Relaxed structures from a DFT study of HexSH adsorbed on Si0.5Ge0.5(100)-(2×1), with one H on each dimer atom

They can include metastable forms and reference structures, such as a clean host or a free molecule. Learned potentials proposed many of the starting structures, and made any amorphous part.

A slab (C6Ge28H38SSi28), relaxed in r2SCAN+rVV10 with the first 32 atoms held:
101
Lattice="11.0667 0 0 0 11.0667 0 0 0 35" pbc="T T F"
H 3.598 0.842 5.015
H 9.121 0.841 5.006
H 4.704 1.916 5.021
H 10.257 1.954 5.036
H 0.807 3.582 5.037
H 6.372 3.599 5.017
H 1.93 4.685 5.029
H 7.483 4.721 5.046
H 9.133 6.326 5.044
H 3.584 6.371 5
H 4.724 7.489 5.036
H 10.237 7.505 5.044
H 0.831 9.102 5.049
H 6.342 9.119 5.042
H 1.928 10.234 5.017
H 7.467 10.225 5.018
Ge 2.767 0 5.959
Ge 8.3 0 5.959
Si 0 2.767 5.959
Ge 5.533 2.767 5.959
Ge 2.767 5.533 5.959
Si 8.3 5.533 5.959
Si 0 8.3 5.959
Si 5.533 8.3 5.959
Si 1.383 1.383 7.343
Ge 6.917 1.383 7.343
Si 4.15 4.15 7.343
Ge 9.683 4.15 7.343
Si 1.383 6.917 7.343
Si 6.917 6.917 7.343
Ge 4.15 9.683 7.343
Ge 9.683 9.683 7.343
Si 2.724 2.806 8.675
Si 0.05 5.513 8.703
Ge 5.534 5.533 8.721
Ge 2.753 8.277 8.741
Si 8.259 8.303 8.689
Si 5.55 11.047 8.714
Ge 11.064 0.046 8.76
Ge 8.332 2.741 8.787
Ge 4.119 1.384 9.985
Ge 9.665 6.899 9.988
Si 1.365 4.126 10.136
Si 6.934 4.162 10.061
Si 1.395 9.701 10.054
Si 9.717 1.401 10.23
Ge 4.16 6.917 10.22
Ge 6.908 9.668 10.169
Ge 5.535 2.774 11.366
Si 8.28 5.542 11.359
Ge 11.053 8.325 11.362
Si 2.77 11.055 11.353
Si 0.035 2.766 11.587
Ge 2.726 5.489 11.615
Si 5.537 8.304 11.633
Ge 8.342 11.063 11.635
Si 1.462 1.285 12.821
Si 6.985 6.841 12.837
Si 4.086 9.772 12.83
Ge 6.832 1.441 12.936
Ge 4.222 4.075 12.948
Ge 9.629 4.239 12.863
Ge 1.284 6.983 12.927
Si 9.778 9.608 12.91
Si 5.005 0.444 14.108
Ge 3.271 2.162 14.139
Si 6.057 5.085 14.108
Si 10.511 6.067 14.131
Ge 8.785 7.791 14.117
Ge 2.276 8.866 14.118
Si 0.523 10.578 14.059
Ge 7.763 3.334 14.164
H 5.349 0.028 15.499
H 5.717 5.498 15.501
H 10.835 5.701 15.536
H 8.364 8.161 15.546
H 0.199 10.979 15.46
H 2.856 2.479 15.581
H 8.138 3 15.612
H 2.672 8.536 15.567
H 8.658 0.012 15.862
H 2.779 5.392 16.005
H 0.957 3.689 16.239
H 10.314 1.939 16.264
S 8.262 0.012 17.148
C 2.71 5.552 17.086
C 0.96 3.75 17.335
H 1.965 6.335 17.251
C 10.274 1.948 17.36
H 3.675 5.929 17.427
H 1.326 1.649 17.626
H 9.507 2.682 17.629
H 3.078 3.496 17.617
H 0.189 4.487 17.591
H 10.613 10.893 17.644
C 9.847 0.576 17.85
C 2.316 4.263 17.797
C 0.564 2.391 17.896
H 9.681 0.581 18.93
H 2.297 4.423 18.881
H 0.543 2.428 18.992

A slab (C6Ge28H38SSi28), relaxed in r2SCAN+rVV10 with the first 32 atoms held:
101
Lattice="11.0667 0 0 0 11.0667 0 0 0 35" pbc="T T F"
H 3.598 0.842 5.015
H 9.121 0.841 5.006
H 4.704 1.916 5.021
H 10.257 1.954 5.036
H 0.807 3.582 5.037
H 6.372 3.599 5.017
H 1.93 4.685 5.029
H 7.483 4.721 5.046
H 9.133 6.326 5.044
H 3.584 6.371 5
H 4.724 7.489 5.036
H 10.237 7.505 5.044
H 0.831 9.102 5.049
H 6.342 9.119 5.042
H 1.928 10.234 5.017
H 7.467 10.225 5.018
Ge 2.767 0 5.959
Ge 8.3 0 5.959
Si 0 2.767 5.959
Ge 5.533 2.767 5.959
Ge 2.767 5.533 5.959
Si 8.3 5.533 5.959
Si 0 8.3 5.959
Si 5.533 8.3 5.959
Si 1.383 1.383 7.343
Ge 6.917 1.383 7.343
Si 4.15 4.15 7.343
Ge 9.683 4.15 7.343
Si 1.383 6.917 7.343
Si 6.917 6.917 7.343
Ge 4.15 9.683 7.343
Ge 9.683 9.683 7.343
Si 2.725 2.808 8.675
Si 0.052 5.513 8.703
Ge 5.532 5.534 8.721
Ge 2.754 8.276 8.741
Si 8.259 8.303 8.688
Si 5.549 11.048 8.715
Ge 11.064 0.044 8.76
Ge 8.331 2.741 8.786
Ge 4.12 1.388 9.985
Ge 9.668 6.901 9.986
Si 1.371 4.132 10.137
Si 6.93 4.162 10.06
Si 1.394 9.697 10.055
Si 9.714 1.399 10.227
Ge 4.159 6.916 10.223
Ge 6.905 9.666 10.168
Si 8.28 5.543 11.349
Si 2.77 11.055 11.347
Ge 5.527 2.784 11.373
Ge 11.057 8.319 11.368
Si 0.037 2.767 11.573
Ge 2.727 5.494 11.63
Si 5.535 8.304 11.636
Ge 8.339 11.059 11.633
Si 1.455 1.284 12.806
Ge 9.633 4.24 12.843
Si 6.989 6.838 12.834
Si 4.078 9.773 12.83
Ge 6.829 1.44 12.928
Ge 1.288 6.987 12.948
Si 9.781 9.611 12.907
Ge 4.223 4.085 12.971
Si 4.998 0.449 14.103
Ge 3.258 2.163 14.129
Si 6.078 5.079 14.114
Si 10.508 6.055 14.134
Ge 8.79 7.789 14.112
Ge 2.265 8.886 14.127
Si 0.508 10.597 14.065
Ge 7.784 3.323 14.153
H 5.343 0.039 15.498
H 5.781 5.508 15.509
H 10.803 5.652 15.539
H 8.361 8.156 15.542
H 0.155 11.02 15.453
H 2.8 2.467 15.564
H 8.196 2.983 15.596
H 2.676 8.571 15.569
H 1.922 4.505 16.097
S 2.639 5.617 16.323
H 2.986 10.812 16.936
H 4.307 4.059 17.079
H 1.086 1.299 17.427
C 3.797 4.907 17.538
H 3.434 2.127 17.615
H 1.628 9.934 17.641
H 4.545 5.691 17.671
C 2.381 10.699 17.84
H 1.388 3.63 18.08
C 1.751 0.961 18.23
C 2.787 2.045 18.496
H 3.039 10.326 18.63
C 2.164 3.397 18.82
C 3.165 4.547 18.878
H 1.118 0.834 19.115
H 3.442 1.736 19.321
H 2.681 5.439 19.284
H 3.976 4.283 19.569
H 1.642 3.33 19.78

A slab (C6Ge28H38SSi28), relaxed in r2SCAN+rVV10 with the first 32 atoms held:
101
Lattice="11.0667 0 0 0 11.0667 0 0 0 35" pbc="T T F"
H 3.598 0.842 5.015
H 9.121 0.841 5.006
H 4.704 1.916 5.021
H 10.257 1.954 5.036
H 0.807 3.582 5.037
H 6.372 3.599 5.017
H 1.93 4.685 5.029
H 7.483 4.721 5.046
H 9.133 6.326 5.044
H 3.584 6.371 5
H 4.724 7.489 5.036
H 10.237 7.505 5.044
H 0.831 9.102 5.049
H 6.342 9.119 5.042
H 1.928 10.234 5.017
H 7.467 10.225 5.018
Ge 2.767 0 5.959
Ge 8.3 0 5.959
Si 0 2.767 5.959
Ge 5.533 2.767 5.959
Ge 2.767 5.533 5.959
Si 8.3 5.533 5.959
Si 0 8.3 5.959
Si 5.533 8.3 5.959
Si 1.383 1.383 7.343
Ge 6.917 1.383 7.343
Si 4.15 4.15 7.343
Ge 9.683 4.15 7.343
Si 1.383 6.917 7.343
Si 6.917 6.917 7.343
Ge 4.15 9.683 7.343
Ge 9.683 9.683 7.343
Si 2.725 2.807 8.676
Si 0.052 5.513 8.703
Ge 5.532 5.534 8.72
Ge 2.754 8.275 8.741
Si 8.259 8.303 8.689
Si 5.549 11.048 8.714
Ge 11.065 0.044 8.76
Ge 8.332 2.741 8.786
Ge 4.119 1.386 9.987
Ge 9.669 6.901 9.987
Si 1.371 4.131 10.139
Si 6.933 4.163 10.058
Si 1.395 9.697 10.054
Si 9.717 1.401 10.226
Ge 4.157 6.913 10.223
Ge 6.905 9.666 10.168
Ge 5.53 2.784 11.367
Si 8.282 5.542 11.352
Ge 11.058 8.321 11.368
Si 2.769 11.052 11.35
Si 0.038 2.767 11.579
Ge 2.727 5.492 11.632
Si 5.534 8.301 11.634
Ge 8.343 11.061 11.628
Si 1.458 1.284 12.811
Si 6.988 6.838 12.831
Si 4.08 9.768 12.832
Ge 6.834 1.442 12.92
Ge 9.634 4.24 12.851
Ge 1.284 6.985 12.948
Si 9.78 9.613 12.906
Ge 4.225 4.079 12.967
Si 5.006 0.449 14.092
Ge 3.266 2.155 14.13
Si 6.075 5.081 14.112
Si 10.504 6.061 14.138
Ge 8.786 7.793 14.108
Ge 2.263 8.884 14.128
Si 0.506 10.598 14.068
Ge 7.78 3.324 14.155
H 5.365 0.045 15.484
H 5.768 5.515 15.505
H 10.802 5.671 15.546
H 8.355 8.163 15.537
H 0.159 11.017 15.46
H 2.826 2.445 15.571
H 8.185 2.978 15.599
H 2.666 8.564 15.576
S 2.544 5.191 16.236
H 4.384 3.905 16.934
H 2.141 6.287 16.903
H 2.345 0.227 17.088
C 3.774 4.638 17.467
H 4.576 10.171 17.475
H 4.204 1.733 17.576
H 1.842 2.733 17.639
H 4.424 5.483 17.696
H 3.24 9.132 17.967
C 2.798 0.192 18.086
C 3.749 10.073 18.182
C 3.48 1.525 18.374
C 2.494 2.681 18.519
C 3.164 4.038 18.729
H 1.969 0.054 18.789
H 2.446 4.752 19.142
H 4.179 10 19.185
H 4.065 1.44 19.298
H 1.838 2.47 19.369
H 3.963 3.933 19.474

A slab (C6Ge28H38SSi28), relaxed in r2SCAN+rVV10 with the first 32 atoms held:
101
Lattice="11.0667 0 0 0 11.0667 0 0 0 35" pbc="T T F"
H 3.598 0.842 5.015
H 9.121 0.841 5.006
H 4.704 1.916 5.021
H 10.257 1.954 5.036
H 0.807 3.582 5.037
H 6.372 3.599 5.017
H 1.93 4.685 5.029
H 7.483 4.721 5.046
H 9.133 6.326 5.044
H 3.584 6.371 5
H 4.724 7.489 5.036
H 10.237 7.505 5.044
H 0.831 9.102 5.049
H 6.342 9.119 5.042
H 1.928 10.234 5.017
H 7.467 10.225 5.018
Ge 2.767 0 5.959
Ge 8.3 0 5.959
Si 0 2.767 5.959
Ge 5.533 2.767 5.959
Ge 2.767 5.533 5.959
Si 8.3 5.533 5.959
Si 0 8.3 5.959
Si 5.533 8.3 5.959
Si 1.383 1.383 7.343
Ge 6.917 1.383 7.343
Si 4.15 4.15 7.343
Ge 9.683 4.15 7.343
Si 1.383 6.917 7.343
Si 6.917 6.917 7.343
Ge 4.15 9.683 7.343
Ge 9.683 9.683 7.343
Si 2.725 2.808 8.675
Si 0.052 5.512 8.703
Ge 5.532 5.534 8.722
Ge 2.753 8.277 8.741
Si 8.259 8.303 8.688
Si 5.549 11.048 8.714
Ge 11.064 0.045 8.761
Ge 8.331 2.741 8.786
Ge 4.119 1.387 9.986
Ge 9.667 6.9 9.985
Si 1.371 4.13 10.137
Si 6.93 4.162 10.06
Si 1.394 9.698 10.056
Si 9.714 1.4 10.228
Ge 4.157 6.915 10.224
Ge 6.904 9.665 10.168
Si 2.768 11.056 11.35
Ge 5.529 2.781 11.371
Si 8.28 5.543 11.351
Ge 11.055 8.319 11.366
Si 0.037 2.768 11.577
Ge 2.728 5.491 11.63
Si 5.533 8.303 11.636
Ge 8.338 11.06 11.631
Si 1.456 1.286 12.812
Ge 9.633 4.24 12.847
Si 6.986 6.837 12.834
Si 4.08 9.774 12.831
Ge 6.828 1.437 12.929
Ge 1.283 6.982 12.944
Si 9.778 9.611 12.904
Ge 4.226 4.08 12.967
Si 4.995 0.451 14.107
Ge 3.256 2.166 14.138
Si 6.078 5.077 14.115
Si 10.503 6.057 14.138
Ge 8.786 7.791 14.108
Ge 2.262 8.884 14.116
Si 0.505 10.595 14.063
Ge 7.783 3.321 14.153
H 5.345 0.038 15.499
H 5.782 5.5 15.512
H 10.8 5.664 15.544
H 8.357 8.161 15.538
H 0.154 11.007 15.455
H 2.804 2.481 15.572
H 8.193 2.98 15.597
H 2.674 8.563 15.559
S 2.651 5.374 16.172
H 2.267 6.528 16.746
H 4.264 3.954 17.109
H 3.037 10.668 17.064
H 1.098 1.158 17.36
C 3.751 4.826 17.521
H 3.424 2.013 17.682
H 4.51 5.594 17.679
H 1.635 9.813 17.707
H 1.362 3.516 17.875
C 2.371 10.589 17.928
C 1.707 0.859 18.22
C 2.711 1.967 18.513
C 2.045 3.324 18.71
C 3.025 4.488 18.819
H 2.973 10.251 18.776
H 1.015 0.761 19.064
H 2.499 5.384 19.165
H 3.299 1.71 19.403
H 1.426 3.29 19.612
H 3.784 4.261 19.578
